Relaxed structures from a DFT study of the 180° domain wall on (11-20) in wurtzite SiC

They can include metastable forms and reference structures, such as a clean host or a free molecule. Learned potentials proposed many of the starting structures, and made any amorphous part.

The unit cell (SiC), relaxed in r2SCAN+rVV10:
{"group": "P6_3mc", "cell": {"a": 2.95, "c": 5.083}, "sites": [["C", "2b", "1/3", "2/3", 0.435], ["Si", "2b", "1/3", "2/3", 0.065]]}

The unit cell (SiC), relaxed in LDA:
{"group": "P6_3mc", "cell": {"a": 2.934, "c": 5.062}, "sites": [["C", "2b", "1/3", "2/3", 0.4346], ["Si", "2b", "1/3", "2/3", 0.0654]]}

The unit cell (SiC), relaxed in HSE06:
{"group": "P6_3mc", "cell": {"a": 2.948, "c": 5.08}, "sites": [["C", "2b", "1/3", "2/3", 0.435], ["Si", "2b", "1/3", "2/3", 0.065]]}

The unit cell (SiC), relaxed in r2SCAN:
{"group": "P6_3mc", "cell": {"a": 2.952, "c": 5.087}, "sites": [["C", "2b", "1/3", "2/3", 0.4351], ["Si", "2b", "1/3", "2/3", 0.0649]]}

The unit cell (SiC), relaxed in PBEsol:
{"group": "P6_3mc", "cell": {"a": 2.953, "c": 5.094}, "sites": [["C", "2b", "1/3", "2/3", 0.4346], ["Si", "2b", "1/3", "2/3", 0.0654]]}
